Relaxed point defects in Ca14CdHgO16 (P4/mmm)

Each is one defect in a periodic cell, named by the atoms that it adds and removes. Nearby atoms may have rearranged, and its site needn't be the most stable one. Unless it was free, the lattice is the bulk crystal's, which may come from another functional.

Cd in place of one O atom (Ca28Cd3Hg2O31, charge +2), loosely relaxed in r2SCAN:
64
Lattice="0 0 9.5824 9.5826 0 0 0 9.5826 0" pbc="T T T"
Ca 9.57 2.336 0.009
O 2.447 2.448 0.019
O 7.154 2.405 0.014
Ca 7.354 4.797 0.042
O 9.506 4.79 0
O 2.405 7.152 0.015
O 7.162 7.164 0.005
Ca 9.56 7.248 0.006
Ca 4.797 7.36 0.043
Ca 2.334 9.57 0.009
Ca 7.247 9.562 0.006
Ca 4.817 2.053 0.086
Ca 2.046 4.814 0.087
Hg 4.79 4.79 2.239
Cd 0.002 0.002 2.423
O 2.406 0 2.395
O 4.793 2.284 2.396
O -0.001 2.405 2.395
Ca 2.388 2.391 2.413
Ca 7.197 2.379 2.414
O 2.283 4.794 2.397
O 7.257 4.79 2.383
Ca 2.377 7.196 2.414
Ca 7.198 7.198 2.409
O 9.578 7.176 2.395
O 4.789 7.257 2.383
O 7.174 9.579 2.395
Ca 9.558 4.788 2.464
Ca 4.788 9.559 2.463
O 4.79 4.79 4.537
Ca 7.226 4.79 4.737
Ca 4.789 7.225 4.737
O 0.001 0 4.805
Ca 2.363 0.006 4.81
O 4.791 0.002 4.799
Ca 7.22 0.004 4.804
Ca 0.007 2.363 4.81
O 2.411 2.411 4.809
Ca 4.791 2.373 4.759
O 7.177 2.408 4.804
O 0.002 4.79 4.799
Ca 2.373 4.792 4.761
Ca 0.004 7.218 4.804
O 2.408 7.178 4.805
O 7.176 7.176 4.796
Hg 4.868 4.86 6.674
Ca 9.578 4.791 7.137
Ca 4.791 9.579 7.137
Cd 0.007 0.006 7.173
O 2.422 0.004 7.212
O 7.166 0.002 7.206
O 0.004 2.42 7.212
Ca 2.409 2.409 7.21
O 4.798 2.39 7.244
Ca 7.187 2.393 7.198
O 2.389 4.796 7.247
O 7.224 4.797 7.19
O 0.003 7.167 7.206
Ca 2.394 7.184 7.2
O 4.798 7.221 7.191
Ca 7.201 7.2 7.183
Cd 4.62 4.633 9.146
O -0.001 0.001 9.58
O 4.788 9.511 9.58

Cd in place of one O atom (Ca28Cd3Hg2O31, charge +4), loosely relaxed in r2SCAN:
64
Lattice="0 0 9.5824 9.5826 0 0 0 9.5826 0" pbc="T T T"
O 0.023 0.023 0.003
O 7.171 2.417 0.04
Ca 9.544 2.371 0.025
Ca 7.3 4.787 0.046
O 9.517 4.8 0.05
O 2.416 7.171 0.041
Ca 4.787 7.3 0.046
Ca 9.565 7.252 0.042
Ca 2.371 9.543 0.025
O 4.8 9.515 0.05
Ca 7.252 9.565 0.042
Ca 4.915 2.1 0.18
Ca 2.101 4.915 0.182
Cd 0.007 0.008 2.418
O 2.433 0.033 2.379
O 0.034 2.431 2.379
Ca 2.406 2.407 2.442
O 4.806 2.39 2.431
Ca 7.228 2.371 2.434
O 2.385 4.805 2.433
Hg 4.792 4.791 2.442
O 7.186 4.792 2.371
Ca 2.368 7.226 2.434
O 4.79 7.181 2.371
Ca 7.207 7.207 2.418
O 9.579 7.171 2.404
O 7.168 9.58 2.404
Ca 9.565 4.802 2.467
Ca 4.802 9.564 2.467
Ca 7.254 4.766 4.708
Ca 4.763 7.254 4.708
O 0.007 0.008 4.808
O 4.791 0.01 4.801
Ca 7.214 0.014 4.792
O 2.406 2.405 4.827
Ca 4.809 2.406 4.819
O 7.185 2.41 4.797
Ca 9.554 2.375 4.753
O 0.01 4.792 4.802
Ca 2.406 4.808 4.82
O 4.803 4.802 4.831
Ca 0.013 7.214 4.792
O 2.409 7.185 4.797
Ca 2.373 9.555 4.752
O 7.155 7.156 4.86
Hg 5.453 5.453 6.882
Ca 2.071 2.073 7.057
O 7.179 0.023 7.22
Ca 7.227 2.347 7.196
O 9.517 2.401 7.207
O 7.348 4.704 7.239
Ca 9.576 4.794 7.169
O 0.022 7.181 7.22
Ca 2.345 7.228 7.196
O 4.702 7.348 7.24
Ca 7.381 7.381 7.224
O 2.4 9.518 7.206
Cd 9.546 9.548 7.183
Ca 4.794 9.575 7.167
O 4.896 2.233 7.271
O 2.233 4.898 7.269
Cd 3.81 3.81 7.906
O 2.584 2.584 9.458
O 7.148 7.148 9.576

Cd in place of one O atom (Ca28Cd3Hg2O31, charge -2), loosely relaxed in r2SCAN:
64
Lattice="0 0 9.5824 9.5826 0 0 0 9.5826 0" pbc="T T T"
Cd 4.645 4.563 0.854
O 2.379 0.002 2.336
O 7.206 0.008 2.345
O 4.785 2.208 2.26
O 9.58 2.38 2.333
Ca 2.455 2.459 2.324
Ca 7.121 2.466 2.341
O 2.199 4.786 2.267
O 7.41 4.795 2.336
Ca 2.464 7.126 2.349
O 0.005 7.208 2.346
O 4.795 7.426 2.335
Cd 0.002 0.004 2.358
Ca 4.792 0.016 2.381
Ca 0.008 4.794 2.381
Ca 7.134 7.137 2.365
Hg 4.899 4.978 3.251
O 0.009 0.013 4.739
Ca 2.389 0.016 4.725
O 4.799 0.036 4.744
Ca 7.21 0.017 4.734
Ca 0.009 2.394 4.722
O 2.402 2.409 4.732
O 7.199 2.405 4.746
O 0.025 4.803 4.744
Ca 0.012 7.213 4.736
Ca 4.801 2.446 4.805
Ca 2.43 4.806 4.816
O 2.399 7.206 4.754
O 7.209 7.214 4.769
Ca 7.214 4.806 4.862
Ca 4.803 7.235 4.878
O 4.84 4.837 5.554
O 2.377 0.001 7.136
Ca 4.794 0.001 7.091
O 7.203 0.003 7.147
Cd 9.58 -0.001 7.116
O 4.783 2.174 7.099
Ca 2.415 2.419 7.119
Ca 7.162 2.43 7.13
O 9.581 2.377 7.132
Ca 0 4.796 7.091
O 2.171 4.785 7.108
O 7.425 4.785 7.15
O 0.001 7.207 7.148
Ca 2.429 7.163 7.137
Ca 7.15 7.151 7.149
O 4.785 7.427 7.153
Hg 4.79 4.793 7.707
Ca 4.791 2.121 9.403
Ca 2.156 4.791 9.424
Ca 9.565 2.347 9.537
O 2.375 2.37 9.494
O 7.176 2.372 9.512
Ca 7.311 4.789 9.494
O 9.541 4.786 9.518
O 2.375 7.173 9.52
O 7.185 7.18 9.536
Ca 9.566 7.223 9.548
Ca 4.787 7.289 9.507
O 4.786 9.522 9.52
Ca 2.345 9.561 9.541
Ca 7.226 9.56 9.547
O 9.576 9.575 9.528

Cd in place of one O atom (Ca28Cd3Hg2O31, charge +1, atomic moments summing to 0.9 μB), loosely relaxed in r2SCAN:
64
Lattice="0 0 9.5824 9.5826 0 0 0 9.5826 0" pbc="T T T"
Ca 9.567 2.337 0.02
O 2.416 2.417 0.044
O 7.158 2.399 0.034
O 9.518 4.79 0.026
O 2.397 7.158 0.036
O 7.166 7.168 0.023
Ca 9.563 7.245 0.015
O 4.788 9.522 0.023
Ca 2.335 9.568 0.019
Ca 7.244 9.565 0.015
O 9.58 9.581 0.013
Ca 4.801 2.086 0.129
Ca 2.081 4.799 0.131
Ca 7.349 4.792 0.058
Ca 4.792 7.353 0.058
Hg 4.778 4.779 1.987
O 4.789 2.242 2.424
Ca 2.386 2.389 2.434
Ca 7.19 2.386 2.428
O 9.578 2.394 2.415
O 2.241 4.79 2.425
O 7.303 4.787 2.388
Ca 2.384 7.189 2.43
Ca 7.188 7.187 2.421
O 9.577 7.183 2.411
O 4.787 7.303 2.388
O 2.396 9.58 2.414
O 7.181 9.578 2.411
Cd 9.581 9.581 2.431
Ca 9.562 4.787 2.468
Ca 4.787 9.563 2.467
O 4.801 4.801 4.333
Ca 7.243 4.79 4.721
Ca 4.79 7.241 4.72
O 0.003 0.001 4.811
Ca 2.366 0.004 4.828
O 4.792 0.01 4.805
Ca 7.221 0.003 4.822
Ca 0.004 2.365 4.828
O 2.408 2.409 4.826
Ca 4.791 2.375 4.751
O 7.177 2.406 4.816
O 0.011 4.791 4.806
Ca 2.375 4.792 4.753
Ca 0.004 7.218 4.822
O 2.406 7.178 4.819
O 7.179 7.179 4.806
Hg 4.884 4.878 6.456
Cd 0.003 0.002 7.187
O 2.406 0.001 7.222
Ca 4.79 0.007 7.158
O 7.177 0.003 7.216
O 0.001 2.405 7.222
Ca 2.417 2.418 7.227
Ca 7.166 2.414 7.214
Ca 0.007 4.79 7.159
O 7.306 4.793 7.206
O 0.004 7.179 7.217
Ca 2.415 7.165 7.217
Ca 7.178 7.177 7.201
O 4.794 7.304 7.208
O 4.788 2.317 7.306
O 2.317 4.788 7.309
Cd 4.632 4.643 8.875

Cd in place of one O atom (Ca28Cd3Hg2O31, charge +3, atomic moments summing to 0.7 μB), loosely relaxed in r2SCAN:
64
Lattice="0 0 9.5824 9.5826 0 0 0 9.5826 0" pbc="T T T"
O 0.016 0.017 0.014
O 7.18 2.388 0.031
Ca 9.551 2.365 0.016
Ca 7.235 4.781 0
O 9.461 4.795 0.038
O 2.385 7.181 0.031
Ca 4.779 7.235 0
Ca 9.537 7.256 0.018
O 4.794 9.461 0.037
Ca 7.256 9.539 0.018
Ca 2.363 9.553 0.016
Ca 4.949 2.01 0.226
Ca 2.01 4.95 0.228
Hg 4.774 4.774 2.303
Cd 0.007 0.008 2.416
O 2.428 0.024 2.388
O 4.812 2.348 2.448
O 0.024 2.426 2.388
Ca 2.405 2.406 2.439
Ca 7.232 2.37 2.441
O 2.344 4.811 2.45
O 7.188 4.784 2.352
Ca 2.368 7.231 2.441
O 4.784 7.185 2.35
Ca 7.201 7.2 2.398
O 9.58 7.164 2.393
O 7.162 9.58 2.393
Ca 9.538 4.794 2.471
Ca 4.794 9.538 2.47
O 4.807 4.806 4.69
Ca 7.263 4.779 4.702
Ca 4.778 7.262 4.702
O 0.004 0.004 4.789
O 4.794 0.018 4.797
Ca 7.218 0.013 4.793
O 2.404 2.403 4.811
Ca 4.8 2.419 4.827
O 7.188 2.415 4.809
Ca 9.578 2.371 4.784
O 0.019 4.794 4.798
Ca 2.421 4.798 4.827
Ca 0.014 7.217 4.793
O 2.415 7.187 4.809
O 7.171 7.171 4.809
Ca 2.37 9.578 4.784
Hg 5.3 5.3 6.752
Ca 2.246 2.25 7.109
Ca 4.792 0.018 7.168
O 7.184 0.026 7.207
Ca 7.203 2.38 7.199
O 9.564 2.4 7.208
Ca 0.018 4.792 7.17
O 7.355 4.78 7.19
O 0.026 7.186 7.208
Ca 2.379 7.204 7.199
Ca 7.317 7.314 7.189
O 4.779 7.354 7.19
O 2.401 9.567 7.208
Cd 9.58 9.581 7.176
O 4.776 2.313 7.283
O 2.31 4.778 7.282
Cd 3.978 3.981 8.416
O 2.56 2.562 9.561
O 7.15 7.151 9.567

Cd in place of one O atom (Ca28Cd3Hg2O31, charge -1, atomic moments summing to 0.7 μB), relaxed in r2SCAN:
64
Lattice="0 0 9.5824 9.5826 0 0 0 9.5826 0" pbc="T T T"
Cd 4.638 4.571 0.868
O 4.784 2.261 2.191
O 2.243 4.784 2.224
O 2.385 0.008 2.335
O 7.202 0.014 2.346
O 0.003 2.387 2.332
Ca 2.44 2.445 2.322
Ca 7.141 2.458 2.339
O 7.398 4.794 2.328
Ca 2.458 7.142 2.347
O 0.01 7.207 2.348
O 4.794 7.416 2.338
Cd 0.002 0.005 2.358
Ca 4.794 0.028 2.385
Ca 0.016 4.798 2.385
Ca 7.142 7.147 2.366
Hg 4.897 4.949 3.263
O 0.007 0.011 4.74
Ca 2.377 0.014 4.725
O 4.797 0.036 4.747
Ca 7.219 0.015 4.735
Ca 0.008 2.381 4.723
O 2.407 2.412 4.733
O 7.191 2.409 4.747
O 0.024 4.8 4.749
Ca 0.009 7.222 4.737
Ca 4.798 2.419 4.824
Ca 2.404 4.802 4.828
O 2.404 7.197 4.754
O 7.196 7.201 4.77
Ca 7.243 4.801 4.862
Ca 4.797 7.26 4.872
O 4.809 4.811 5.501
O 2.382 0 7.135
O 7.199 0 7.146
O 4.79 2.18 7.11
Ca 2.408 2.411 7.127
Ca 7.172 2.417 7.136
O 9.581 2.382 7.131
O 2.183 4.791 7.122
Ca 9.571 4.795 7.094
O 0 7.202 7.147
Ca 2.416 7.172 7.141
Ca 4.792 9.568 7.092
Cd 9.58 9.581 7.118
O 7.386 4.79 7.166
Ca 7.163 7.164 7.154
O 4.789 7.385 7.169
Hg 4.776 4.77 7.707
Ca 4.798 2.097 9.4
Ca 2.127 4.8 9.424
Ca 9.568 2.34 9.535
O 2.388 2.386 9.497
O 7.177 2.381 9.513
Ca 7.34 4.794 9.505
O 9.54 4.791 9.517
O 2.38 7.177 9.52
O 7.184 7.18 9.539
Ca 9.567 7.239 9.549
Ca 4.79 7.318 9.516
O 4.789 9.52 9.517
Ca 2.339 9.565 9.539
Ca 7.24 9.563 9.548
O 9.579 9.58 9.529

One Hg vacancy (Ca56Cd4Hg3O64, charge -2), loosely relaxed in r2SCAN:
127
Lattice="0 9.5826 -9.5824 9.5826 0 -9.5824 -9.5826 0 -9.5824" pbc="T T T"
O -2.395 7.188 -23.953
Ca -0.005 7.196 -23.962
Ca -2.387 9.578 -23.962
O -2.284 4.792 -21.554
Ca 0 4.791 -21.56
O 2.284 4.792 -21.566
Ca -2.403 7.18 -21.569
O 0 7.187 -21.56
Ca 2.404 7.179 -21.551
O -4.791 7.299 -21.555
O 4.792 7.299 -21.565
Ca 0.003 2.388 -19.159
Ca -2.397 4.789 -19.185
O -0.015 4.792 -19.166
Ca -4.792 7.185 -19.185
O -2.402 7.18 -19.162
Ca 0.003 7.196 -19.158
O 2.393 7.187 -19.166
O -4.791 9.567 -19.166
Ca 2.388 9.577 -19.158
Ca 7.196 9.576 -19.159
Ca 2.443 4.791 -19.108
Ca 4.79 7.142 -19.108
O -2.394 0.014 -16.769
Cd 0 0 -16.77
Ca -2.388 2.39 -16.769
O -0.012 2.394 -16.769
Ca 2.454 2.453 -16.768
Hg -4.792 4.791 -16.769
O -2.36 4.791 -16.769
Ca -0.011 4.791 -16.769
O 2.219 4.791 -16.769
Ca 2.455 7.129 -16.77
Ca 7.13 7.13 -16.769
O -9.569 7.189 -16.769
Ca -7.193 7.194 -16.769
O -4.792 7.224 -16.769
Ca -2.388 7.195 -16.769
O -0.012 7.188 -16.769
O 4.792 7.363 -16.769
O -7.19 9.57 -16.769
Ca -4.791 9.572 -16.769
O -2.394 9.571 -16.769
O -4.791 0.017 -14.372
O 0 0.001 -14.368
Ca 2.387 0.003 -14.38
O -7.183 2.4 -14.374
Ca -4.792 2.398 -14.353
O -2.402 2.401 -14.375
Ca 0.003 2.388 -14.38
O 2.393 2.393 -14.371
Ca 4.789 2.442 -14.43
O -9.566 4.792 -14.372
Ca -7.184 4.79 -14.353
Ca -2.398 4.791 -14.353
O -0.016 4.792 -14.372
Ca 2.442 4.79 -14.43
Ca 7.141 4.791 -14.43
Ca 4.79 7.141 -14.43
O -7.182 7.181 -14.375
Ca -4.792 7.185 -14.353
O -2.402 7.181 -14.375
Ca 0.003 7.196 -14.379
O 2.394 7.187 -14.372
O -4.791 9.567 -14.372
Ca 2.388 9.576 -14.379
O -4.791 4.792 -14.304
O 4.792 4.792 -14.254
Ca -4.792 0 -11.978
O -2.396 0.001 -11.978
Cd 0 0 -11.977
O 2.395 0 -11.978
Ca 4.791 -0.001 -11.978
O -4.791 2.283 -11.983
O 4.792 2.283 -11.972
Ca -7.179 2.404 -11.967
Ca -2.403 2.405 -11.969
O 0.001 2.395 -11.978
Ca 2.404 2.404 -11.987
Ca 7.18 2.405 -11.988
O -2.285 4.792 -11.983
Ca -0.001 4.791 -11.978
O 2.283 4.792 -11.972
Hg 4.791 4.791 -12.012
Ca -2.403 7.18 -11.969
O 0 7.187 -11.978
Ca 2.404 7.179 -11.988
Hg -4.792 4.791 -11.943
O -4.791 4.792 -9.702
O 4.792 4.792 -9.652
Ca -7.195 0.004 -9.576
Ca -2.386 0.002 -9.576
O 0.001 0.001 -9.588
O 4.792 0.017 -9.584
O -7.189 2.394 -9.583
O -2.396 2.392 -9.584
Ca -0.007 2.388 -9.576
O 2.399 2.4 -9.58
Ca 4.79 2.398 -9.603
O 7.181 2.399 -9.581
O 0.017 4.792 -9.584
Ca 2.398 4.791 -9.603
O -2.396 7.186 -9.584
Ca -0.006 7.196 -9.576
O 2.4 7.182 -9.581
Ca -4.793 2.443 -9.526
Ca -2.441 4.789 -9.525
Cd 0 0 -7.187
O 2.393 0.014 -7.186
Ca 4.79 0.008 -7.187
O -4.791 2.219 -7.187
O 0.014 2.393 -7.187
Ca 2.39 2.389 -7.186
O 4.793 2.357 -7.187
Ca -2.453 2.455 -7.187
O -2.22 4.793 -7.186
Ca 0.008 4.79 -7.187
O 2.358 4.792 -7.187
Ca -2.386 0.004 -4.797
O 0.001 0.001 -4.786
O -2.396 2.394 -4.79
Ca -0.006 2.388 -4.797
O -2.396 0.001 -2.395
Cd 0 0 -2.395
O 2.395 0 -2.395
O 0.001 2.395 -2.395
O 0 0.001 -0.006

One Ca vacancy (Ca55Cd4Hg4O64, charge -2), relaxed in r2SCAN:
127
Lattice="0 9.5826 -9.5824 9.5826 0 -9.5824 -9.5826 0 -9.5824" pbc="T T T"
Cd 0 9.551 -26.352
Ca 0 7.208 -23.948
O 0 9.572 -23.928
O -2.315 4.791 -21.572
Ca 0 4.791 -21.583
O 2.315 4.791 -21.572
Ca -2.39 7.184 -21.551
O 0 7.187 -21.57
Ca 2.39 7.184 -21.551
O -4.792 7.286 -21.56
O 4.791 7.286 -21.56
O 0 4.791 -19.329
O -2.396 2.4 -19.161
O 2.396 2.4 -19.161
Ca -4.781 7.175 -19.161
O -2.396 7.182 -19.161
O 2.396 7.183 -19.161
Ca 4.781 7.175 -19.161
Ca -2.374 9.574 -19.16
Ca 2.374 9.575 -19.16
Ca 0 2.443 -19.109
Ca -2.336 4.791 -19.122
Ca 2.335 4.792 -19.122
Ca 0 7.14 -19.109
O 0 2.206 -16.769
Ca -2.341 2.434 -16.769
Ca 2.34 2.434 -16.769
Hg -4.819 4.791 -16.769
O -2.554 4.791 -16.769
O 2.553 4.792 -16.769
Hg 4.819 4.792 -16.769
Ca -2.341 7.149 -16.769
Ca 2.34 7.149 -16.769
Ca -7.175 7.201 -16.769
Ca 7.174 7.201 -16.769
O -4.801 7.282 -16.769
O 4.799 7.283 -16.769
O 0 7.377 -16.769
O -7.161 9.566 -16.769
O 7.16 9.567 -16.769
O -4.791 0 -14.369
Ca -2.374 0.008 -14.377
Ca 2.374 0.008 -14.377
O 4.791 0 -14.37
O -7.185 2.401 -14.375
Ca -4.781 2.408 -14.376
O -2.396 2.4 -14.377
Ca 0 2.443 -14.429
O 2.396 2.4 -14.377
Ca 4.781 2.408 -14.377
O 7.184 2.401 -14.375
Ca -7.169 4.791 -14.361
Ca -2.336 4.791 -14.416
Ca 2.335 4.792 -14.416
Ca 7.169 4.791 -14.361
Ca 0 7.14 -14.429
O -7.185 7.182 -14.375
Ca -4.781 7.175 -14.377
O -2.396 7.183 -14.377
O 2.396 7.183 -14.376
Ca 4.781 7.175 -14.376
O 7.185 7.182 -14.375
Ca -2.374 9.575 -14.377
Ca 2.374 9.575 -14.377
O -4.794 4.792 -14.309
O 4.793 4.792 -14.31
O 0 4.791 -14.209
O -7.17 0 -11.978
Ca -4.791 0 -11.978
O -2.412 0 -11.977
Cd 0 0 -11.977
O 2.412 0 -11.977
Ca 4.791 0 -11.978
O 7.17 0 -11.977
O -4.791 2.297 -11.978
O 4.791 2.297 -11.978
Ca -7.193 2.398 -11.969
Ca -2.39 2.398 -11.987
O 0 2.395 -11.968
Ca 2.39 2.398 -11.987
Ca 7.193 2.398 -11.969
Hg -4.792 4.791 -11.978
O -2.315 4.791 -11.965
Ca 0 4.791 -11.955
O 2.315 4.791 -11.965
Hg 4.791 4.791 -11.978
Ca -2.39 7.184 -11.987
O 0 7.187 -11.968
Ca 2.39 7.184 -11.986
Ca -7.209 0.008 -9.578
O -4.791 0 -9.586
O 0 0.01 -9.61
O 4.791 0 -9.586
Ca 7.208 0.008 -9.578
Ca -4.802 2.408 -9.579
O -2.398 2.401 -9.581
Ca 0 2.375 -9.59
O 2.398 2.401 -9.581
Ca 4.802 2.408 -9.579
O -4.789 4.791 -9.646
Ca -2.414 4.791 -9.594
O 0 4.792 -9.551
Ca 2.413 4.792 -9.594
O 4.789 4.791 -9.646
O -2.398 7.182 -9.581
Ca 0 7.208 -9.59
O 2.398 7.182 -9.58
O 0 9.572 -9.61
Ca -4.792 0 -7.187
O -2.422 0.017 -7.187
Cd 0 0.032 -7.187
O 2.422 0.016 -7.187
Ca 4.791 0 -7.187
O -4.782 2.3 -7.187
O 4.783 2.299 -7.187
Ca -2.409 2.382 -7.187
O 0 2.412 -7.186
Ca 2.408 2.382 -7.187
O -2.351 4.792 -7.187
Ca 0 4.791 -7.187
O 2.351 4.791 -7.187
O 0 7.171 -7.187
O 0 0.011 -4.763
Ca 0 2.375 -4.783
O 0 4.791 -4.821
Cd 0 0 -2.395
O 0 2.395 -2.405
